Relaxed structures: amorphous Zn56Ge28W11Al5 oxide

A learned potential made each cell by melting and quenching, and DFT then relaxed it at 0 K.

A cell of the glass, with its volume free (Al2Ge11O59W4Zn22), relaxed in r2SCAN+rVV10:
98
Lattice="10.7236 0 0 0 10.7236 0 0 0 10.7236" pbc="T T T"
Zn 1.281 10.518 0.059
O 8.995 3.425 0.162
O 6.609 4.363 0.259
Ge 4.889 4.587 0.255
Zn 10.582 4.999 0.308
O 2.958 8.016 0.275
Zn 7.147 8.736 0.276
Ge 6.102 0.911 0.397
Zn 9.244 1.476 0.584
O 0.331 9.239 0.976
Ge 3.427 1.962 1.054
O 5.232 2.124 1.325
O 1.552 5.583 1.346
O 8.95 5.655 1.328
O 6.421 10.251 1.422
Zn 1.331 7.567 1.54
Zn 7.885 4.125 1.744
O 4.361 5.288 1.789
O 8.351 8.514 1.773
O 3.304 0.522 2.242
O 2.494 2.989 2.257
Ge 2.72 4.761 2.293
Zn 9.801 9.839 2.311
Ge 8.904 6.997 2.41
O 9.059 1.012 2.453
Zn 4.905 10.272 2.669
O 10.582 7.059 2.948
O 7.269 3.525 3.395
O 1.95 8.286 3.516
Zn 2.332 1.436 3.646
O 10.247 3.735 3.648
Al 9.896 1.99 3.73
O 4.845 8.595 3.68
O 7.885 6.725 3.793
O 5.707 1.04 3.934
O 2.546 5.337 3.96
Zn 7.595 0.406 4.073
O 0.574 1.056 4.119
O 4.541 3.857 4.076
Al 5.907 2.776 4.187
O 9.899 9.261 4.209
Ge 0.377 7.955 4.445
Zn 7.427 5.048 4.591
Zn 6.559 7.899 4.628
Ge 3.343 8.483 4.598
O 8.863 1.509 5.092
Ge 10.504 4.594 5.145
W 4.086 5.297 5.119
O 5.74 6.042 5.051
O 6.963 9.751 5.29
Zn 4.578 0.581 5.435
O 3.05 2.013 5.364
O 0.307 6.282 5.402
Zn 10.454 10.645 5.539
O 3.367 7.049 5.642
O 3.284 9.9 5.612
O 6.236 2.986 5.915
O 8.87 4.673 5.929
O 0.981 8.629 6.031
Zn 8.07 2.742 6.348
O 0.776 3.685 6.255
Ge 1.852 2.318 6.602
O 7.594 7.597 6.609
O 3.878 4.614 6.728
Ge 7.72 9.317 6.845
Zn 1.377 6.95 6.976
O 0.906 0.853 7.052
O 9.26 10.108 7.114
Zn 2.034 9.857 7.221
O 4.694 0.91 7.307
Zn 8.669 6.188 7.263
Zn 4.788 2.89 7.39
O 10.215 7.2 7.977
O 2.669 2.808 8.077
O 8.691 2.462 8.16
O 6.699 9.818 8.207
Zn 9.808 0.789 8.288
O 3.817 9.102 8.343
Ge 5.076 10.395 8.426
O 2.54 6.772 8.457
O 8.144 5.076 8.739
O 6.063 3.209 8.806
Zn 2.558 4.707 8.962
O 1.008 9.382 8.963
W 7.737 3.487 9.404
W 10.369 8.243 9.445
Zn 1.202 2.449 9.62
O 0.792 4.265 9.551
W 3.881 7.578 9.588
O 4.357 5.705 9.675
O 8.741 8.889 9.772
O 4.877 0.285 10.034
O 10.545 1.043 10.003
O 5.56 8.005 10.114
O 7.516 1.481 10.334
O 2.387 1.242 10.565
O 3.617 3.446 10.601
O 0.072 6.971 10.578

A cell of the glass, with its volume free (Al2Ge11O62W5Zn22), relaxed in r2SCAN+rVV10:
102
Lattice="10.8921 0 0 0 10.8921 0 0 0 10.8921" pbc="T T T"
O 2.004 10.207 0.218
O 1.857 2.81 0.312
O 2.717 5.546 0.822
Zn 1.857 0.992 0.909
Ge 5.971 2.899 0.858
O 10.216 9.373 0.882
Ge 3.109 3.864 0.977
Zn 10.465 6.395 1.02
O 5.876 9.493 1.077
O 5.835 1.197 1.183
O 3.907 7.798 1.23
O 8.996 2.027 1.318
O 10.846 4.41 1.783
Zn 7.541 0.792 2.082
O 9.131 7.22 2.17
O 0.869 7.331 2.176
O 6.082 3.958 2.265
Ge 2.619 7.248 2.324
Ge 9.672 3.244 2.417
O 3.609 3.092 2.469
W 9.718 8.975 2.508
W 5.018 8.981 2.584
O 8.285 10.012 2.637
O 1.84 0.956 2.852
O 8.471 4.333 3.106
Zn 0.976 5.234 3.317
O 5.983 7.741 3.27
O 3.166 8.756 3.287
O 2.775 5.961 3.504
O 0.058 9.883 3.571
O 5.288 10.438 3.608
O 7.053 1.951 3.676
Ge 2.573 2.327 3.688
O 10.118 2.321 3.834
Zn 2.006 10.157 3.835
Zn 8.679 6.317 3.856
W 6.804 3.75 4.039
O 1.583 3.63 4.267
Zn 10.244 0.55 4.562
O 9.183 8.152 4.575
O 10.472 5.641 4.675
O 5.137 3.847 4.776
O 7.136 5.572 4.763
Zn 6.543 0.408 4.895
Zn 3.823 5.38 5.001
O 3.24 1.572 5.1
O 8.554 0.029 5.231
Zn 0.08 3.113 5.395
O 6.641 9.164 5.541
O 4.193 7.123 5.692
Ge 8.41 9.252 5.674
O 7.635 3.269 5.779
O 2.146 9.921 5.805
O 0.567 1.297 6.058
Zn 4.412 2.62 6.303
Ge 0.042 6.013 6.3
Ge 5.493 8.066 6.312
O 3.298 4.32 6.558
Zn 7.546 5.631 6.619
O 6.301 1.131 6.684
W 2.083 0.524 6.857
O 0.365 4.325 6.925
O 1.332 6.939 6.94
Zn 2.821 8.164 6.956
O 9.471 6.479 7.218
O 4.499 9.169 7.225
O 3.815 0.873 7.331
Ge 7.098 2.654 7.366
O 6.55 7.16 7.398
O 8.793 9.215 7.386
Ge 2.024 4.065 7.69
Zn 5.522 10.668 7.901
O 5.445 3.095 8.082
O 7.654 4.428 8.097
O 2.106 2.386 8.182
O 1.615 10.573 8.335
O 8.33 1.83 8.361
Ge 9.376 7.914 8.376
O 10.867 8.423 9.038
Zn 3.919 2.04 9.116
Zn 1.252 6.875 9.13
O 2.052 4.988 9.154
Al 6.53 7.627 9.161
O 2.908 7.909 9.153
Zn 6.015 4.557 9.312
Zn 8.989 5.135 9.343
O 6.295 9.347 9.341
O 8.23 7.172 9.483
Zn 3.225 9.737 9.714
O 4.6 0.328 9.772
O 5.587 6.318 9.855
O 10.36 0.82 10.012
O 9.759 3.443 10.038
W 8.899 1.791 10.12
O 10.642 5.915 10.117
Zn 0.369 9.963 10.121
Zn 0.648 4.15 10.439
Zn 3.818 6.718 10.431
O 7.166 3.251 10.525
O 7.71 0.44 10.595
Al 6.063 10.626 10.642
O 4.504 3.439 10.798

A cell of the glass, with its volume free (Al2Ge11O59W4Zn22), relaxed in r2SCAN+rVV10:
98
Lattice="10.7303 0 0 0 10.7303 0 0 0 10.7303" pbc="T T T"
Ge 2.595 6.258 0.03
Zn 6.835 6.346 0.028
O 2.554 1.742 0.192
Ge 8.529 4.038 0.482
O 1.763 7.695 0.623
O 6.1 8.086 0.56
Zn 0.724 1.966 0.834
O 0.619 10.721 0.843
O 9.426 2.435 1.018
O 4.213 10.017 0.953
O 8.622 10.588 0.977
O 7.299 5.004 1.327
Zn 9.595 6.966 1.293
O 4.855 2.676 1.448
O 9.912 5.064 1.395
O 3.361 5.558 1.455
Zn 3.814 1.065 1.617
W 5.033 8.771 1.902
Ge 10.061 10.134 1.868
Zn 3.254 3.639 1.959
O 1.358 3.338 2.06
O 10.44 8.485 2.153
O 8.18 7.404 2.583
Zn 1.532 7.843 2.55
O 3.585 7.905 2.599
Ge 0.228 4.504 2.728
Zn 6.035 3.452 2.901
O 5.65 6.747 2.886
Zn 8.999 2.124 3.006
O 5.984 9.729 3.027
Al 3.998 6.071 3.121
O 0.999 5.968 3.276
O 9.909 0.294 3.434
O 3.173 0.779 3.382
O 7.199 2.006 3.388
O 4.335 4.312 3.535
W 7.254 6.53 3.807
O 10.024 3.543 3.889
O 7.131 4.73 4.146
Zn 6.415 0.508 4.28
O 1.762 8.637 4.353
O 9.081 6.137 4.787
O 3.422 6.346 4.779
Ge 3.419 1.552 4.898
Zn 1.609 6.322 5.105
Ge 9.426 10.405 5.079
O 6.964 7.59 5.196
O 5.119 1.632 5.332
Zn 8.829 4.219 5.268
O 4.562 9.187 5.298
O 2.445 2.908 5.444
O 10.092 8.826 5.43
O 7.735 10.354 5.399
Zn 3.682 4.506 5.483
W 2.837 9.235 5.636
O 2.543 0.29 5.981
Ge 9.639 7.239 6.007
O 10.137 0.821 6.228
O 0.399 6.469 6.483
Zn 6.019 8.507 6.54
Zn 0.922 2.101 6.557
Zn 6.326 2.729 6.562
O 5.195 4.265 6.818
O 8.159 3.535 6.908
O 2.52 8.342 7.134
O 4.996 7.042 7.365
O 6.942 1.189 7.536
O 0.099 3.658 7.492
O 2.835 5.331 7.456
O 8.654 7.209 7.468
Zn 8.796 0.479 7.653
Zn 1.392 6.591 8.146
O 5.484 9.524 8.134
W 4.705 5.444 8.173
O 1.932 2.005 8.266
Ge 9.3 3.395 8.289
Ge 5.938 0.383 8.678
Zn 1.982 3.912 8.651
Zn 3.875 8.586 8.704
O 8.64 9.655 8.814
Ge 9.335 8.059 8.859
O 4.608 1.484 9.049
O 0.336 8.107 8.972
O 9.243 1.767 9.107
O 6.194 5.47 9.214
Ge 2.893 1.066 9.342
O 2.676 10.066 9.274
O 3.97 4.195 9.49
O 9.112 4.564 9.602
O 3.78 6.885 9.594
O 1.392 5.378 9.836
O 6.785 0.303 10.202
Zn 1.26 9.268 10.334
Zn 5.354 3.183 10.378
O 8.581 7.488 10.384
Al 8.245 1.351 10.627
O 7.256 2.835 10.595
Zn 7.558 9.285 10.623

A cell of the glass, with its volume free (Al2Ge11O59W4Zn22), relaxed in r2SCAN+rVV10:
98
Lattice="10.7154 0 0 0 10.7154 0 0 0 10.7154" pbc="T T T"
Ge 1.867 1.371 0
Zn 8.132 6.132 0.046
O 4.604 4.704 0.242
O 6.314 6.541 0.184
O 7.635 3.848 0.561
O 3.044 2.5 0.68
O 7.198 9.976 0.914
Zn 1.058 9.107 1.089
O 0.995 0.547 1.29
Zn 9.849 1.294 1.337
Ge 1.682 5.964 1.291
O 3.116 6.959 1.4
O 0.388 7.142 1.382
Zn 5.025 6.261 1.534
O 9.825 3.125 1.99
O 9.878 9.311 1.953
O 8.074 5.805 2.113
O 5.122 8.555 2.14
Ge 8.302 3.967 2.254
O 2.609 9.386 2.332
Al 6.276 9.837 2.375
O 1.326 5.072 2.77
O 8.693 0.761 2.961
O 5.733 0.627 3.065
Zn 1.917 0.247 3.198
O 6.938 3.397 3.221
W 3.604 8.032 3.177
Zn 0.548 3.384 3.29
O 2.058 2.203 3.397
O 4.451 6.242 3.399
Zn 0.381 6.704 3.441
W 9.236 9.865 3.496
O 7.417 9.126 3.562
Ge 8.357 6.346 3.792
Ge 6.285 1.953 4.02
O 9.205 4.813 4.049
O 2.027 7.549 4.071
O 9.492 7.67 4.092
O 0.287 10.283 4.103
O 4.738 2.86 4.397
Zn 5.169 4.902 4.509
O 4.34 8.777 4.637
O 6.852 6.316 4.686
Ge 3.115 2.187 4.789
O 3.02 0.46 5.112
Zn 6.307 8.35 5.071
O 10.507 2.942 5.168
O 7.078 1.668 5.543
O 0.265 5.909 5.508
O 8.973 10.14 5.541
Zn 1.51 7.508 5.91
W 10.077 4.446 6.03
Zn 0.388 10.675 5.957
O 2.633 3.098 6.174
O 5.677 4.63 6.347
Zn 4.352 10.317 6.282
Al 7.612 0.218 6.401
Zn 9.506 8.346 6.424
O 6.25 9.836 6.37
O 8.39 4.776 6.606
O 5.438 7.257 6.65
O 7.902 7.524 6.626
Ge 6.921 5.921 6.696
O 2.732 6.317 6.738
O 0.537 8.807 6.823
Zn 5.173 3.068 7.33
Zn 2.259 4.607 7.344
O 4.481 1.301 7.476
Ge 3.931 7.295 7.55
O 0.848 0.732 7.597
O 0.301 4.265 7.599
O 3.398 8.971 7.55
Zn 2.513 1.755 7.769
Zn 6.684 8.395 7.919
O 8.256 0.2 8.058
Zn 1.694 9.674 8.409
O 6.889 6.215 8.488
Zn 9.983 1.302 8.666
O 3.206 3.523 8.667
O 8.859 2.94 8.934
O 6.069 3.815 9.008
O 4.145 6.373 9.023
Zn 4.85 0.493 9.218
O 6.067 9.649 9.216
O 2.851 0.424 9.583
Zn 10.43 4.078 9.585
Ge 5.623 5.538 9.591
O 8.588 8.595 9.649
Ge 7.359 2.866 9.821
O 0.659 2.33 9.869
O 9.719 5.809 9.9
Zn 10.428 7.509 9.919
O 0.938 8.859 9.918
W 7.776 10.174 9.924
O 6.565 1.313 9.982
O 9.185 0.571 10.437
Ge 3.173 3.911 10.371
O 1.722 4.939 10.562

A cell of the glass, with its volume free (Al2Ge11O59W4Zn22), relaxed in r2SCAN+rVV10:
98
Lattice="10.8986 0 0 0 10.8986 0 0 0 10.8986" pbc="T T T"
O 7.376 4.857 0.263
O 3.246 8.795 0.406
Zn 1.872 1.928 0.838
O 2.102 3.804 0.814
Zn 6.853 8.851 0.83
Ge 5.089 0.949 1.127
O 10.184 4.874 1.193
O 6.101 2.383 1.267
O 0.634 8.47 1.472
O 8.54 1.014 1.686
O 2.919 6.529 1.714
O 5.758 10.287 1.716
O 3.502 1.202 1.827
W 2.346 8.21 1.878
O 6.795 7.352 2.175
Zn 2.602 4.707 2.309
O 0.692 1.313 2.506
Ge 9.909 0.929 2.833
Zn 7.243 2.564 2.872
O 7.793 4.548 2.984
Zn 9.774 4.779 3.015
O 3.076 9.474 3.051
Zn 2.335 0.468 3.207
Zn 10.46 8.101 3.233
O 9.159 6.738 3.291
Zn 4.992 10.036 3.42
O 9.912 10.128 3.512
W 7.303 6.311 3.551
O 1.401 7.518 3.707
O 5.743 1.427 3.767
O 8.996 2.037 3.885
O 2.884 4.624 4.107
O 5.709 5.544 4.055
O 10.526 4.395 4.696
O 2.992 0.984 4.947
O 3.882 6.989 4.904
O 7.122 7.811 4.914
Al 4.325 5.036 5.044
Zn 1.449 4.327 5.239
Ge 2.264 7.553 5.231
Ge 10.068 10.058 5.332
O 5.239 10.284 5.256
O 0.224 0.558 5.493
W 5.161 1.582 5.511
O 4.574 3.275 5.514
O 8.002 5.591 5.502
O 10.311 8.37 5.544
Zn 8.6 1.667 5.734
Zn 5.482 7.254 5.941
Zn 6.956 9.629 5.865
Ge 9.349 4.621 5.995
O 8.561 10.632 6.001
O 2.294 9.058 6.11
Ge 1.768 1.092 6.192
O 6.749 1.823 6.243
O 1.638 6.195 6.268
Zn 8.758 7.375 6.299
O 1.582 2.854 6.488
O 4.798 5.525 6.749
O 9.168 3.122 6.838
Zn 4.096 9.785 6.953
O 4.474 0.852 7.149
O 9.979 5.876 7.088
O 5.846 8.628 7.278
O 1.9 0.424 7.789
Ge 0.67 6.181 7.79
Zn 1.493 9.133 7.935
O 8.398 8.311 8.013
Al 1.566 3.133 8.231
Ge 5.353 5.145 8.376
O 6.808 6.142 8.452
O 1.318 4.82 8.633
Ge 6.813 7.912 8.618
O 3.36 9.051 8.628
O 10.732 10.054 8.612
Zn 9.242 2.782 8.739
Zn 4.592 1.926 8.752
O 0.193 2.201 8.788
O 5.816 3.521 8.822
O 0.607 7.574 8.767
O 3.037 2.941 9.078
Ge 0.581 0.556 9.361
O 9.509 4.608 9.357
O 4.149 5.805 9.524
Zn 9.701 8.676 9.492
O 8.008 1.813 9.841
Zn 4.064 7.696 9.822
Zn 3.487 10.377 10.006
O 5.961 8.251 10.093
Zn 2.841 4.558 10.166
O 4.963 0.703 10.27
O 1.961 0.512 10.441
Zn 6.683 3.142 10.512
O 9.064 7.207 10.639
O 8.239 9.785 10.659
O 10.416 0.71 10.816
W 9.021 5.434 10.834
Ge 8.699 0.546 10.872

A cell of the glass, with its volume free (Al2Ge11O62W5Zn22), relaxed in r2SCAN+rVV10:
102
Lattice="10.8595 0 0 0 10.8595 0 0 0 10.8595" pbc="T T T"
O 5.918 9.697 0.159
O 1.994 1.578 0.302
O 7.043 5.191 0.385
O 0.747 7.373 0.403
Zn 4.658 8.105 0.372
Zn 7.305 8.442 0.641
O 5.795 1.965 0.728
Ge 8.75 4.414 0.69
Zn 3.9 1.956 0.795
O 10.078 3.106 0.943
Zn 1.911 8.699 1.122
Al 9.86 9.955 1.08
O 3.912 3.932 1.231
Zn 6.532 0.323 1.3
O 3.525 6.693 1.322
Zn 5.987 3.722 1.445
O 9.868 5.624 1.389
O 9.068 8.411 1.432
O 8.52 0.161 1.48
O 0.518 9.982 2.04
Zn 1.518 0.82 2.054
Zn 8.989 1.871 2.093
O 7.898 3.577 2.093
O 6.021 7.899 2.062
O 3.452 0.599 2.307
W 3.45 5.275 2.375
Ge 9.577 7.039 2.384
Zn 0.168 3.835 2.625
O 1.756 4.838 2.627
O 2.437 8.466 3.006
O 0.342 1.891 3.12
O 5.842 0.249 3.231
O 5.237 4.642 3.176
O 8.107 6.478 3.236
O 10.757 7.654 3.496
Ge 6.837 7.726 3.566
Zn 8.043 4.406 3.827
W 4.131 0.251 4.011
W 1.127 9.108 4.038
O 8.738 1.66 4.078
O 9.982 4.599 4.097
O 3.569 5.959 4.209
O 7.755 9.075 4.191
Zn 7.43 0.205 4.29
O 2.212 10.62 4.383
Ge 10.39 1.234 4.567
O 10.447 10.281 4.645
O 4.136 1.747 4.827
Ge 5.2 5.268 4.891
O 5.948 6.967 4.91
O 4.692 9.7 5.193
O 6.915 4.618 5.324
Ge 10.249 5.374 5.628
O 1.379 8.319 5.618
Zn 2.554 6.639 5.685
Zn 8.941 9.175 5.746
O 0.219 1.994 5.927
O 9.283 6.875 5.917
O 7.886 0.073 6.168
O 0.952 5.762 6.254
O 4.557 4.748 6.452
Zn 7.428 6.48 6.462
Ge 5.061 8.77 6.657
O 9.343 4.369 6.763
O 3.887 7.452 6.883
Zn 6.689 3.706 7.031
O 6.727 8.296 7.021
O 5.535 2.134 7.17
Zn 10.856 7.368 7.272
O 2.469 2.342 7.401
Al 0.765 1.616 7.537
O 9.595 8.952 7.619
Ge 8.271 0.799 7.686
O 10.011 0.605 7.923
O 8.106 2.545 7.97
O 4.466 9.712 8.03
W 4.085 2.492 8.145
O 6.857 5.417 8.071
Zn 4.372 5.85 8.152
Ge 9.491 3.694 8.347
O 1.423 0.144 8.363
O 1.028 8.424 8.586
Zn 2.97 8.522 8.613
Zn 7.834 8.845 8.551
Ge 10.826 9.908 8.643
O 0.152 2.898 8.676
O 10.603 5.985 8.775
O 7.436 10.742 8.914
O 4.262 3.997 9.04
O 2.655 6.493 9.034
O 4.139 1.207 9.44
Zn 5.548 10.592 9.37
Ge 6.826 6.104 9.709
O 8.81 4.387 9.774
O 5.223 6.826 9.751
W 1.102 6.243 9.912
O 7.921 7.478 9.885
Zn 2.479 0.096 9.983
O 10.373 10.107 10.306
Zn 0.719 2.852 10.56
O 3.091 9.234 10.574
O 1.361 4.667 10.656
